Relaxed surfaces of Ca3NiP2 (Pnma)

Miller indices refer to the conventional cell with roughly a = 11.1 Å, b = 4.1 Å, c = 11.5 Å. A slab's termination, or an adsorbate's site, needn't be the most stable one. Unless it was free, the lattice is the bulk crystal's, which may come from another functional.

A (101) slab (12 Ca, 4 Ni and 8 P atoms), relaxed in RPBE with the first 10 atoms held:
24
Lattice="4.1338 0 0 0 16.1632 0 0 0 22.8828" pbc="T T F"
Ca 1.033 3.679 10.046
P 3.1 5.977 10.21
Ca 1.033 0.269 10.615
Ca 1.033 10.879 10.899
Ni 1.033 6.327 11.364
Ni 3.1 2.024 11.519
Ca 3.1 13.635 11.984
Ca 3.1 8.082 12.268
P 1.033 2.374 12.673
Ca 3.1 4.672 12.837
Ca 1.033 11.382 7.534
Ca 3.1 15.04 8.092
Ca 1.033 7.745 8.978
P 3.1 9.982 8.991
P 3.1 1.536 9.284
Ni 3.1 12.378 9.288
P 1.033 13.518 9.504
P 3.1 10.996 13.379
P 1.033 6.815 13.599
Ni 1.033 12.136 13.594
Ca 3.1 0.606 13.905
P 1.033 14.532 13.892
Ca 1.033 9.474 14.791
Ca 3.1 13.132 15.349

A (101) slab (12 Ca, 4 Ni and 8 P atoms), relaxed in RPBE with the first 13 atoms held:
24
Lattice="4.1338 0 0 0 16.1632 0 0 0 22.8828" pbc="T T F"
Ca 1.033 11.382 6.284
Ca 3.1 15.04 6.842
Ca 1.033 7.745 7.728
P 3.1 9.982 7.741
P 3.1 1.536 8.034
Ni 3.1 12.378 8.038
P 1.033 13.518 8.254
Ca 1.033 3.679 8.796
P 3.1 5.977 8.96
Ca 1.033 0.269 9.365
Ca 1.033 10.879 9.649
Ni 1.033 6.327 10.114
Ni 3.1 2.024 10.269
Ca 3.1 13.654 10.65
Ca 3.1 8.193 10.847
P 1.033 2.446 11.47
Ca 3.1 4.757 11.844
P 3.1 11.038 12.065
P 1.033 6.932 12.299
Ni 1.033 12.186 12.291
Ca 3.1 0.623 12.635
P 1.033 14.564 12.58
Ca 1.033 9.536 13.491
Ca 3.1 13.169 14.037

A (101) slab with H added as an adsorbate (24 Ca, 1 H, 8 Ni and 16 P atoms), relaxed in RPBE with the first 26 atoms held:
49
Lattice="8.2677 0 0 0 16.1632 0 0 0 22.8828" pbc="T T F"
Ca 1.033 11.382 6.284
Ca 5.167 11.382 6.284
Ca 3.1 15.04 6.842
Ca 7.234 15.04 6.842
Ca 1.033 7.745 7.728
Ca 5.167 7.745 7.728
P 3.1 9.982 7.741
P 7.234 9.982 7.741
P 3.1 1.536 8.034
P 7.234 1.536 8.034
Ni 3.1 12.378 8.038
Ni 7.234 12.378 8.038
P 1.033 13.518 8.254
P 5.167 13.518 8.254
Ca 1.033 3.679 8.796
Ca 5.167 3.679 8.796
P 3.1 5.977 8.96
P 7.234 5.977 8.96
Ca 1.033 0.269 9.365
Ca 5.167 0.269 9.365
Ca 1.033 10.879 9.649
Ca 5.167 10.879 9.649
Ni 1.033 6.327 10.114
Ni 5.167 6.327 10.114
Ni 3.1 2.024 10.269
Ni 7.234 2.024 10.269
Ca 3.14 13.663 10.656
Ca 7.194 13.662 10.656
Ca 3.089 8.192 10.858
Ca 7.246 8.192 10.858
P 1.034 2.445 11.474
P 5.168 2.436 11.469
Ca 3.089 4.756 11.847
Ca 7.246 4.756 11.847
P 3.126 11.033 12.022
P 7.209 11.033 12.021
Ni 1.032 12.199 12.128
P 5.167 6.91 12.294
P 1.034 6.957 12.321
Ni 5.166 12.197 12.379
P 1.033 14.588 12.466
Ca 3.113 0.604 12.641
Ca 7.223 0.605 12.641
P 5.168 14.519 12.741
Ca 5.168 9.505 13.432
Ca 1.033 9.691 13.521
Ca 2.929 13.085 14.046
Ca 7.405 13.084 14.047
H 1.033 11.799 14.989

A (101) slab with H added as an adsorbate (24 Ca, 1 H, 8 Ni and 16 P atoms), relaxed in RPBE with the first 26 atoms held:
49
Lattice="8.2677 0 0 0 16.1632 0 0 0 22.8828" pbc="T T F"
Ca 1.033 11.382 6.284
Ca 5.167 11.382 6.284
Ca 3.1 15.04 6.842
Ca 7.234 15.04 6.842
Ca 1.033 7.745 7.728
Ca 5.167 7.745 7.728
P 3.1 9.982 7.741
P 7.234 9.982 7.741
P 3.1 1.536 8.034
P 7.234 1.536 8.034
Ni 3.1 12.378 8.038
Ni 7.234 12.378 8.038
P 1.033 13.518 8.254
P 5.167 13.518 8.254
Ca 1.033 3.679 8.796
Ca 5.167 3.679 8.796
P 3.1 5.977 8.96
P 7.234 5.977 8.96
Ca 1.033 0.269 9.365
Ca 5.167 0.269 9.365
Ca 1.033 10.879 9.649
Ca 5.167 10.879 9.649
Ni 1.033 6.327 10.114
Ni 5.167 6.327 10.114
Ni 3.1 2.024 10.269
Ni 7.234 2.024 10.269
Ca 3.064 13.623 10.669
Ca 7.271 13.623 10.669
Ca 3.1 8.194 10.851
Ca 7.234 8.194 10.851
P 5.167 2.439 11.466
P 1.033 2.455 11.466
Ca 3.095 4.75 11.846
Ca 7.239 4.75 11.846
P 3.139 11.012 12.001
P 7.195 11.012 12.001
P 1.033 6.933 12.303
P 5.167 6.904 12.299
Ni 5.167 12.196 12.345
Ni 1.033 12.157 12.447
P 1.033 14.616 12.521
Ca 3.097 0.601 12.629
Ca 7.237 0.601 12.629
P 5.167 14.54 12.607
Ca 5.167 9.517 13.465
Ca 1.033 9.592 13.494
Ca 3.049 13.139 14.042
Ca 7.285 13.139 14.042
H 1.033 11.882 14.234

A (101) slab with H added as an adsorbate (24 Ca, 1 H, 8 Ni and 16 P atoms), relaxed in RPBE with the first 26 atoms held:
49
Lattice="8.2677 0 0 0 16.1632 0 0 0 22.8828" pbc="T T F"
Ca 1.033 11.382 6.284
Ca 5.167 11.382 6.284
Ca 3.1 15.04 6.842
Ca 7.234 15.04 6.842
Ca 1.033 7.745 7.728
Ca 5.167 7.745 7.728
P 3.1 9.982 7.741
P 7.234 9.982 7.741
P 3.1 1.536 8.034
P 7.234 1.536 8.034
Ni 3.1 12.378 8.038
Ni 7.234 12.378 8.038
P 1.033 13.518 8.254
P 5.167 13.518 8.254
Ca 1.033 3.679 8.796
Ca 5.167 3.679 8.796
P 3.1 5.977 8.96
P 7.234 5.977 8.96
Ca 1.033 0.269 9.365
Ca 5.167 0.269 9.365
Ca 1.033 10.879 9.649
Ca 5.167 10.879 9.649
Ni 1.033 6.327 10.114
Ni 5.167 6.327 10.114
Ni 3.1 2.024 10.269
Ni 7.234 2.024 10.269
Ca 7.234 13.637 10.651
Ca 3.1 13.679 10.656
Ca 3.1 8.196 10.784
Ca 7.234 8.195 10.952
P 1.036 2.433 11.472
P 5.165 2.433 11.472
Ca 3.1 4.757 11.848
Ca 7.234 4.76 11.845
P 3.1 11.055 11.805
P 1.069 6.932 12.309
P 5.132 6.932 12.309
P 7.234 11.012 12.257
Ni 1.001 12.174 12.304
Ni 5.199 12.174 12.303
Ca 7.234 0.63 12.637
P 1.059 14.534 12.627
P 5.142 14.534 12.627
Ca 3.1 0.594 12.657
Ca 1.253 9.562 13.541
Ca 4.947 9.562 13.541
Ca 3.1 12.858 14.027
Ca 7.234 13.281 14.01
H 3.1 10.403 14.944

A (101) slab with OH added as an adsorbate (24 Ca, 1 H, 8 Ni, 1 O and 16 P atoms), relaxed in RPBE with the first 26 atoms held:
50
Lattice="8.2677 0 0 0 16.1632 0 0 0 22.8828" pbc="T T F"
Ca 1.033 11.382 6.284
Ca 5.167 11.382 6.284
Ca 3.1 15.04 6.842
Ca 7.234 15.04 6.842
Ca 1.033 7.745 7.728
Ca 5.167 7.745 7.728
P 3.1 9.982 7.741
P 7.234 9.982 7.741
P 3.1 1.536 8.034
P 7.234 1.536 8.034
Ni 3.1 12.378 8.038
Ni 7.234 12.378 8.038
P 1.033 13.518 8.254
P 5.167 13.518 8.254
Ca 1.033 3.679 8.796
Ca 5.167 3.679 8.796
P 3.1 5.977 8.96
P 7.234 5.977 8.96
Ca 1.033 0.269 9.365
Ca 5.167 0.269 9.365
Ca 1.033 10.879 9.649
Ca 5.167 10.879 9.649
Ni 1.033 6.327 10.114
Ni 5.167 6.327 10.114
Ni 3.1 2.024 10.269
Ni 7.234 2.024 10.269
Ca 7.234 13.638 10.657
Ca 3.1 13.69 10.664
Ca 3.1 8.196 10.793
Ca 7.234 8.2 10.954
P 1.035 2.43 11.472
P 5.165 2.43 11.472
Ca 3.1 4.756 11.85
Ca 7.234 4.759 11.847
P 3.1 11.062 11.786
P 7.234 11.012 12.194
P 1.068 6.93 12.312
P 5.133 6.93 12.312
Ni 1.012 12.183 12.288
Ni 5.189 12.183 12.288
Ca 7.234 0.614 12.64
P 1.059 14.529 12.629
P 5.142 14.529 12.629
Ca 3.1 0.583 12.665
Ca 1.258 9.587 13.563
Ca 4.943 9.587 13.563
Ca 7.234 13.248 14.021
Ca 3.1 12.803 14.07
O 3.1 10.412 14.962
H 3.1 10.241 15.919

A (101) slab with OH added as an adsorbate (24 Ca, 1 H, 8 Ni, 1 O and 16 P atoms), relaxed in RPBE with the first 26 atoms held:
50
Lattice="8.2677 0 0 0 16.1632 0 0 0 22.8828" pbc="T T F"
Ca 1.033 11.382 6.284
Ca 5.167 11.382 6.284
Ca 3.1 15.04 6.842
Ca 7.234 15.04 6.842
Ca 1.033 7.745 7.728
Ca 5.167 7.745 7.728
P 3.1 9.982 7.741
P 7.234 9.982 7.741
P 3.1 1.536 8.034
P 7.234 1.536 8.034
Ni 3.1 12.378 8.038
Ni 7.234 12.378 8.038
P 1.033 13.518 8.254
P 5.167 13.518 8.254
Ca 1.033 3.679 8.796
Ca 5.167 3.679 8.796
P 3.1 5.977 8.96
P 7.234 5.977 8.96
Ca 1.033 0.269 9.365
Ca 5.167 0.269 9.365
Ca 1.033 10.879 9.649
Ca 5.167 10.879 9.649
Ni 1.033 6.327 10.114
Ni 5.167 6.327 10.114
Ni 3.1 2.024 10.269
Ni 7.234 2.024 10.269
Ca 3.156 13.67 10.658
Ca 7.178 13.67 10.658
Ca 3.088 8.194 10.864
Ca 7.247 8.194 10.864
P 1.033 2.442 11.474
P 5.167 2.431 11.471
Ca 3.087 4.756 11.849
Ca 7.247 4.756 11.849
P 3.121 11.037 12.002
P 7.213 11.037 12.002
Ni 1.033 12.21 12.082
P 5.167 6.91 12.293
P 1.033 6.96 12.326
Ni 5.167 12.201 12.377
P 1.033 14.573 12.463
Ca 3.113 0.596 12.648
Ca 7.221 0.596 12.648
P 5.167 14.505 12.768
Ca 5.167 9.514 13.436
Ca 1.033 9.739 13.569
Ca 2.892 13.044 14.084
Ca 7.443 13.044 14.084
O 1.033 11.76 15.134
H 1.033 11.585 16.091

A (101) slab with OH added as an adsorbate (24 Ca, 1 H, 8 Ni, 1 O and 16 P atoms), relaxed in RPBE with the first 26 atoms held:
50
Lattice="8.2677 0 0 0 16.1632 0 0 0 22.8828" pbc="T T F"
Ca 1.033 11.382 6.284
Ca 5.167 11.382 6.284
Ca 3.1 15.04 6.842
Ca 7.234 15.04 6.842
Ca 1.033 7.745 7.728
Ca 5.167 7.745 7.728
P 3.1 9.982 7.741
P 7.234 9.982 7.741
P 3.1 1.536 8.034
P 7.234 1.536 8.034
Ni 3.1 12.378 8.038
Ni 7.234 12.378 8.038
P 1.033 13.518 8.254
P 5.167 13.518 8.254
Ca 1.033 3.679 8.796
Ca 5.167 3.679 8.796
P 3.1 5.977 8.96
P 7.234 5.977 8.96
Ca 1.033 0.269 9.365
Ca 5.167 0.269 9.365
Ca 1.033 10.879 9.649
Ca 5.167 10.879 9.649
Ni 1.033 6.327 10.114
Ni 5.167 6.327 10.114
Ni 3.1 2.024 10.269
Ni 7.234 2.024 10.269
Ca 3.169 13.65 10.668
Ca 7.165 13.65 10.668
Ca 3.098 8.187 10.85
Ca 7.237 8.187 10.85
P 5.167 2.44 11.466
P 1.034 2.455 11.472
Ca 3.094 4.75 11.842
Ca 7.241 4.75 11.842
P 3.116 11.047 12.105
P 7.219 11.047 12.105
Ni 1.034 12.179 12.139
P 1.033 6.941 12.308
P 5.167 6.913 12.298
Ni 5.167 12.197 12.421
P 1.033 14.604 12.365
Ca 3.113 0.613 12.631
Ca 7.221 0.613 12.632
P 5.167 14.518 12.779
Ca 5.167 9.496 13.461
Ca 1.033 9.566 13.458
Ca 2.853 13.176 14.115
Ca 7.482 13.176 14.116
O 1.034 12.562 15.463
H 1.034 12.339 16.406

A (101) slab (24 Ca, 8 Ni and 16 P atoms), relaxed in RPBE with the first 26 atoms held:
48
Lattice="8.2677 0 0 0 16.1632 0 0 0 22.8828" pbc="T T F"
Ca 1.033 11.382 6.284
Ca 5.167 11.382 6.284
Ca 3.1 15.04 6.842
Ca 7.234 15.04 6.842
Ca 1.033 7.745 7.728
Ca 5.167 7.745 7.728
P 3.1 9.982 7.741
P 7.234 9.982 7.741
P 3.1 1.536 8.034
P 7.234 1.536 8.034
Ni 3.1 12.378 8.038
Ni 7.234 12.378 8.038
P 1.033 13.518 8.254
P 5.167 13.518 8.254
Ca 1.033 3.679 8.796
Ca 5.167 3.679 8.796
P 3.1 5.977 8.96
P 7.234 5.977 8.96
Ca 1.033 0.269 9.365
Ca 5.167 0.269 9.365
Ca 1.033 10.879 9.649
Ca 5.167 10.879 9.649
Ni 1.033 6.327 10.114
Ni 5.167 6.327 10.114
Ni 3.1 2.024 10.269
Ni 7.234 2.024 10.269
Ca 3.1 13.654 10.652
Ca 7.234 13.655 10.652
Ca 7.234 8.19 10.848
Ca 3.1 8.191 10.851
P 1.033 2.446 11.466
P 5.167 2.446 11.466
Ca 3.1 4.754 11.844
Ca 7.234 4.755 11.843
P 3.1 11.036 12.067
P 7.234 11.04 12.068
P 1.033 6.929 12.301
P 5.168 6.929 12.301
Ni 1.035 12.186 12.296
Ni 5.166 12.185 12.296
Ca 3.1 0.626 12.635
Ca 7.234 0.624 12.631
P 1.034 14.565 12.583
P 5.167 14.565 12.583
Ca 1.028 9.533 13.491
Ca 5.173 9.533 13.491
Ca 3.1 13.172 14.042
Ca 7.234 13.173 14.039

A (101) slab with Ca2 beyond the crystal's formula (26 Ca, 8 Ni and 16 P atoms), relaxed in r2SCAN:
50
Lattice="4.0862 0 0 0 15.8611 0 0 0 31.8742" pbc="T T F"
Ca 1.022 1.449 7.657
Ca 1.022 11.075 8.23
Ca 3.065 14.411 8.615
Ca 1.022 7.509 9.523
P 3.065 9.666 9.629
P 3.065 1.448 9.703
Ni 3.065 11.991 9.932
P 1.022 13.15 10.252
Ca 1.022 3.631 10.448
P 3.065 5.784 10.787
Ca 1.022 0.16 11.264
Ca 1.022 10.579 11.555
Ni 1.022 6.159 11.911
Ni 3.065 1.947 11.995
Ca 3.065 13.317 12.518
Ca 3.065 7.907 12.738
P 1.022 2.336 13.119
Ca 3.065 4.542 13.333
P 3.065 10.743 13.753
Ni 1.022 11.876 14.127
P 1.022 6.542 14.234
Ca 3.065 0.537 14.465
P 1.022 14.216 14.486
Ca 1.022 9.385 15.469
Ca 3.065 12.701 15.861
Ca 1.022 3.16 16.013
Ca 3.065 6.476 16.406
P 3.065 1.645 17.389
Ca 1.022 15.324 17.41
P 3.065 9.319 17.64
Ni 3.065 3.986 17.747
P 1.022 5.118 18.121
Ca 1.022 11.319 18.541
P 3.065 13.525 18.755
Ca 1.022 7.954 19.136
Ca 1.022 2.544 19.357
Ni 1.022 13.914 19.879
Ni 3.065 9.702 19.963
Ca 3.065 5.283 20.319
Ca 3.065 15.701 20.61
P 1.022 10.078 21.087
Ca 3.065 12.23 21.426
P 3.065 2.711 21.622
Ni 1.022 3.87 21.943
P 1.022 6.195 22.245
P 1.022 14.413 22.172
Ca 3.065 8.352 22.351
Ca 1.022 1.45 23.259
Ca 3.065 4.786 23.644
Ca 3.065 14.412 24.218

A (101) slab with Ca5Ni beyond the crystal's formula (50 Ca, 16 Ni and 30 P atoms), relaxed in r2SCAN:
96
Lattice="4.0862 0 0 0 31.7222 0 0 0 31.8742" pbc="T T F"
Ca 1.022 1.45 7.653
Ca 1.022 11.127 8.195
Ca 1.022 26.922 8.239
Ca 3.065 30.265 8.608
Ca 3.065 14.529 8.691
Ca 1.022 7.546 9.522
Ca 1.022 23.356 9.524
P 3.065 9.705 9.625
P 3.065 1.452 9.699
P 3.065 25.503 9.656
Ni 3.065 12.044 9.921
Ni 3.065 27.841 9.937
P 1.022 13.188 10.231
P 1.022 29.006 10.249
Ca 1.022 3.645 10.443
Ca 1.022 19.449 10.484
P 3.065 21.573 10.74
P 3.065 5.801 10.78
Ca 1.022 0.165 11.259
Ca 1.022 10.605 11.537
Ca 1.022 15.988 11.452
Ca 1.022 26.447 11.564
Ni 1.022 6.172 11.906
Ni 1.022 21.993 11.879
Ni 3.065 1.951 11.989
Ni 3.065 17.845 12.332
Ca 3.065 13.306 12.509
Ca 3.065 29.185 12.516
Ca 3.065 7.921 12.736
Ca 3.065 23.779 12.676
P 1.022 2.342 13.115
P 1.022 18.257 13.141
Ca 3.065 4.552 13.327
Ca 3.065 20.483 13.357
P 3.065 26.613 13.75
P 3.065 10.74 13.768
Ni 1.022 11.859 14.134
Ni 1.022 27.746 14.126
P 1.022 6.548 14.232
P 1.022 22.458 14.201
Ca 3.065 0.541 14.462
P 1.022 14.21 14.475
Ca 3.065 16.343 14.524
P 1.022 30.084 14.486
Ca 1.022 9.361 15.475
Ca 1.022 25.254 15.457
Ca 3.065 12.694 15.869
Ca 3.065 28.564 15.862
Ca 1.022 3.158 16.012
Ca 1.022 19.028 16.006
Ca 3.065 6.468 16.417
Ca 3.065 22.361 16.4
Ca 1.022 15.379 17.35
P 3.065 1.638 17.388
P 3.065 17.512 17.4
Ca 1.022 31.181 17.413
P 3.065 25.174 17.642
Ni 3.065 3.976 17.748
P 3.065 9.264 17.673
Ni 3.065 19.863 17.74
P 1.022 5.109 18.125
P 1.022 20.982 18.106
Ca 1.022 11.239 18.518
Ca 1.022 27.17 18.547
P 3.065 13.465 18.733
P 3.065 29.38 18.759
Ca 1.022 23.801 19.138
Ca 1.022 7.944 19.198
Ca 1.022 2.537 19.358
Ca 1.022 18.416 19.365
Ni 1.022 13.877 19.542
Ni 1.022 29.771 19.886
Ni 3.065 9.729 19.996
Ni 3.065 25.55 19.968
Ca 3.065 5.275 20.31
Ca 3.065 21.117 20.337
Ca 3.065 15.734 20.422
Ca 3.065 31.557 20.616
P 1.022 10.149 21.134
P 1.022 25.921 21.094
Ca 3.065 12.273 21.39
Ca 3.065 28.077 21.431
P 3.065 2.716 21.626
P 3.065 18.534 21.643
Ni 1.022 3.881 21.937
Ni 1.022 19.678 21.954
P 1.022 6.219 22.219
P 1.022 22.018 22.249
P 1.022 30.27 22.176
Ca 3.065 8.367 22.35
Ca 3.065 24.176 22.352
Ca 1.022 17.193 23.183
Ca 1.022 1.458 23.266
Ca 3.065 4.8 23.636
Ca 3.065 20.595 23.679
Ca 3.065 30.272 24.221

A (101) slab with Ca2 beyond the crystal's formula (50 Ca, 16 Ni and 32 P atoms), relaxed in r2SCAN:
98
Lattice="4.0862 0 0 0 31.7222 0 0 0 31.8742" pbc="T T F"
Ca 1.022 1.422 7.655
Ca 1.022 11.115 8.13
Ca 1.022 26.896 8.254
Ca 3.065 30.245 8.621
Ca 3.065 14.672 8.763
Ca 1.022 7.528 9.484
Ca 1.022 23.317 9.547
P 3.065 9.692 9.557
P 3.065 1.434 9.699
P 3.065 25.493 9.656
Ni 3.065 12.04 9.852
Ni 3.065 27.825 9.949
P 1.022 13.171 10.136
P 3.065 17.175 10.052
P 1.022 28.989 10.259
Ca 1.022 3.63 10.434
Ca 1.022 19.293 10.368
P 3.065 5.788 10.76
P 3.065 21.568 10.76
Ca 1.022 0.152 11.263
Ca 1.022 10.589 11.459
Ca 1.022 15.947 11.491
Ca 1.022 26.418 11.574
Ni 1.022 6.163 11.884
Ni 1.022 21.95 11.899
Ni 3.065 1.943 11.989
Ni 3.065 17.823 12.173
Ca 3.065 13.284 12.438
Ca 3.065 29.167 12.527
Ca 3.065 7.912 12.712
Ca 3.065 23.736 12.706
P 1.022 2.335 13.109
Ca 3.065 4.551 13.314
P 1.022 18.223 13.293
Ca 3.065 20.397 13.347
P 3.065 10.724 13.698
P 3.065 26.594 13.761
Ni 1.022 11.859 14.038
Ni 1.022 27.73 14.135
P 1.022 6.543 14.214
P 1.022 22.413 14.23
P 1.022 14.219 14.373
Ca 3.065 0.536 14.463
Ca 3.065 16.401 14.53
P 1.022 30.071 14.493
Ca 1.022 9.386 15.445
Ca 1.022 25.232 15.471
Ca 3.065 12.698 15.772
Ca 3.065 28.551 15.872
Ca 1.022 3.171 16.002
Ca 1.022 19.024 16.102
Ca 3.065 6.49 16.403
Ca 3.065 22.337 16.429
Ca 1.022 15.321 17.344
P 3.065 1.651 17.381
Ca 1.022 31.186 17.411
P 3.065 17.503 17.501
P 3.065 9.309 17.644
Ni 3.065 3.993 17.739
P 3.065 25.179 17.66
Ni 3.065 19.863 17.836
P 1.022 5.128 18.113
P 1.022 20.998 18.176
Ca 1.022 11.325 18.527
P 3.065 13.499 18.581
Ca 1.022 27.171 18.561
P 3.065 29.387 18.765
Ca 1.022 7.986 19.168
Ca 1.022 23.81 19.162
Ca 1.022 2.555 19.347
Ca 1.022 18.439 19.437
Ni 1.022 13.899 19.701
Ni 1.022 29.779 19.885
Ni 3.065 9.772 19.976
Ni 3.065 25.559 19.99
Ca 3.065 5.304 20.3
Ca 3.065 15.776 20.383
Ca 3.065 21.134 20.416
Ca 3.065 31.571 20.611
P 1.022 10.155 21.114
P 1.022 25.934 21.114
Ca 3.065 28.092 21.44
Ca 3.065 12.429 21.506
P 3.065 2.734 21.615
P 3.065 18.551 21.738
P 1.022 14.548 21.823
Ni 1.022 3.897 21.925
Ni 1.022 19.682 22.022
P 1.022 6.229 22.218
P 1.022 30.288 22.176
Ca 3.065 8.405 22.327
P 1.022 22.03 22.317
Ca 3.065 24.194 22.39
Ca 1.022 17.05 23.111
Ca 1.022 1.478 23.253
Ca 3.065 4.826 23.62
Ca 3.065 20.607 23.745
Ca 3.065 30.3 24.219

A (101) slab with Ca3Ni beyond the crystal's formula (48 Ca, 16 Ni and 30 P atoms), relaxed in r2SCAN:
94
Lattice="8.1725 0 0 0 15.8611 0 0 0 30.6508" pbc="T T F"
Ca 1.044 11.084 7.58
Ca 5.085 11.084 7.58
Ca 3.067 14.403 8.057
Ca 7.149 14.636 8.149
Ca 1.018 7.497 8.912
Ca 5.11 7.496 8.911
P 7.151 9.677 8.991
P 3.064 9.637 9.051
Ni 3.065 11.978 9.32
Ni 7.151 12.026 9.299
P 7.147 1.316 9.373
P 1.012 13.159 9.583
P 5.118 13.157 9.583
Ca 0.941 3.54 9.835
Ca 5.183 3.534 9.837
P 3.064 5.686 10.116
P 7.15 5.747 10.139
Ca 1.089 0.148 10.806
Ca 5.045 0.138 10.823
Ca 1.009 10.589 10.916
Ca 5.12 10.588 10.913
Ni 1.027 6.122 11.269
Ni 5.101 6.122 11.268
Ni 7.151 1.944 11.555
Ni 3.066 2.023 11.791
Ca 3.059 13.302 11.866
Ca 7.157 13.309 11.88
Ca 3.063 7.913 12.046
Ca 7.152 7.906 12.088
P 0.994 2.385 12.578
P 5.136 2.385 12.582
Ca 3.065 4.618 12.74
Ca 7.15 4.58 12.737
P 3.064 10.739 13.129
P 7.151 10.737 13.13
Ni 1.021 11.865 13.497
Ni 5.108 11.863 13.486
P 1.024 6.586 13.597
P 5.105 6.587 13.594
P 1.018 14.209 13.845
P 5.112 14.217 13.817
Ca 3.057 0.478 13.928
Ca 7.158 0.527 13.897
Ca 1.025 9.373 14.846
Ca 5.105 9.367 14.84
Ca 3.077 12.698 15.223
Ca 7.138 12.694 15.227
Ca 1.034 3.167 15.424
Ca 5.095 3.163 15.427
Ca 3.068 6.494 15.811
Ca 7.148 6.488 15.804
Ca 5.115 15.383 16.723
P 3.061 1.644 16.834
P 7.154 1.652 16.806
Ca 1.014 15.334 16.754
P 3.068 9.274 17.057
P 7.148 9.275 17.054
Ni 3.064 3.998 17.165
Ni 7.151 3.996 17.154
P 1.021 5.124 17.52
P 5.108 5.122 17.522
Ca 5.108 11.243 17.911
Ca 1.022 11.281 17.914
P 3.036 13.476 18.069
P 7.178 13.476 18.073
Ca 5.109 7.948 18.605
Ca 1.021 7.955 18.563
Ca 1.015 2.552 18.771
Ca 5.113 2.559 18.784
Ni 5.107 13.838 18.86
Ni 1.021 13.917 19.096
Ni 3.072 9.739 19.383
Ni 7.145 9.739 19.382
Ca 3.052 5.273 19.738
Ca 7.163 5.272 19.735
Ca 3.127 15.723 19.827
Ca 7.084 15.713 19.845
P 1.023 10.114 20.512
P 5.109 10.175 20.535
Ca 2.989 12.327 20.814
Ca 7.231 12.321 20.816
P 3.055 2.704 21.067
P 7.16 2.702 21.068
Ni 5.108 3.883 21.331
P 1.025 14.545 21.278
Ni 1.021 3.835 21.352
P 5.108 6.224 21.599
P 1.021 6.184 21.66
Ca 3.062 8.365 21.739
Ca 7.155 8.364 21.739
Ca 1.023 1.226 22.502
Ca 5.105 1.458 22.594
Ca 3.087 4.777 23.071
Ca 7.128 4.777 23.071

A (101) slab (24 Ca, 8 Ni and 16 P atoms), relaxed in r2SCAN:
48
Lattice="4.0862 0 0 0 15.8611 0 0 0 30.6508" pbc="T T F"
Ca 1.022 11.072 7.541
Ca 3.065 14.648 8.158
Ca 1.022 7.474 8.896
P 3.065 9.658 8.972
Ni 3.065 12.013 9.253
P 3.065 1.302 9.433
P 1.022 13.148 9.526
Ca 1.022 3.428 9.744
P 3.065 5.712 10.123
Ca 1.022 0.077 10.877
Ca 1.022 10.568 10.864
Ni 1.022 6.095 11.262
Ni 3.065 1.958 11.554
Ca 3.065 13.272 11.833
Ca 3.065 7.881 12.07
P 1.022 2.36 12.673
Ca 3.065 4.542 12.716
P 3.065 10.712 13.092
Ni 1.022 11.853 13.434
P 1.022 6.552 13.6
P 1.022 14.213 13.767
Ca 3.065 0.539 13.918
Ca 1.022 9.371 14.835
Ca 3.065 12.686 15.17
Ca 1.022 3.175 15.48
Ca 3.065 6.49 15.816
Ca 1.022 15.322 16.733
P 3.065 1.648 16.884
P 3.065 9.309 17.051
Ni 3.065 4.008 17.216
P 1.022 5.149 17.559
Ca 1.022 11.319 17.934
P 3.065 13.501 17.978
Ca 1.022 7.98 18.581
Ca 1.022 2.589 18.817
Ni 1.022 13.903 19.097
Ni 3.065 9.766 19.388
Ca 3.065 5.293 19.786
Ca 3.065 15.784 19.774
P 1.022 10.149 20.528
Ca 3.065 12.433 20.907
P 3.065 2.713 21.125
P 1.022 14.56 21.218
Ni 1.022 3.848 21.398
P 1.022 6.203 21.679
Ca 3.065 8.387 21.755
Ca 1.022 1.213 22.493
Ca 3.065 4.789 23.11

A (101) slab with Ca3Ni beyond the crystal's formula (24 Ca, 8 Ni and 14 P atoms), relaxed in r2SCAN:
46
Lattice="4.0862 0 0 0 15.8611 0 0 0 30.6508" pbc="T T F"
Ca 1.022 11.103 7.595
Ca 3.065 14.495 8.06
Ca 1.022 7.53 8.91
P 3.065 9.674 9.043
Ni 3.065 12.024 9.314
P 1.022 13.177 9.617
Ca 1.022 3.613 9.863
P 3.065 5.732 10.121
Ca 1.022 0.145 10.803
Ca 1.022 10.61 10.94
Ni 1.022 6.147 11.264
Ni 3.065 1.995 11.709
Ca 3.065 13.319 11.898
Ca 3.065 7.931 12.062
P 1.022 2.402 12.515
Ca 3.065 4.634 12.737
P 3.065 10.751 13.154
Ni 1.022 11.869 13.524
P 1.022 6.601 13.59
Ca 3.065 0.483 13.906
P 1.022 14.214 13.872
Ca 1.022 9.37 14.85
Ca 3.065 12.698 15.262
Ca 1.022 3.163 15.389
Ca 3.065 6.491 15.801
Ca 1.022 15.378 16.745
P 3.065 1.647 16.778
Ni 3.065 3.992 17.127
P 3.065 9.26 17.06
P 1.022 5.111 17.497
Ca 1.022 11.227 17.914
P 3.065 13.459 18.136
Ca 1.022 7.93 18.589
Ca 1.022 2.542 18.753
Ni 1.022 13.866 18.942
Ni 3.065 9.714 19.386
Ca 3.065 5.251 19.711
Ca 3.065 15.716 19.848
P 1.022 10.129 20.53
Ca 3.065 12.248 20.788
P 3.065 2.684 21.034
Ni 1.022 3.837 21.337
P 1.022 6.187 21.608
Ca 3.065 8.331 21.741
Ca 1.022 1.366 22.591
Ca 3.065 4.758 23.056
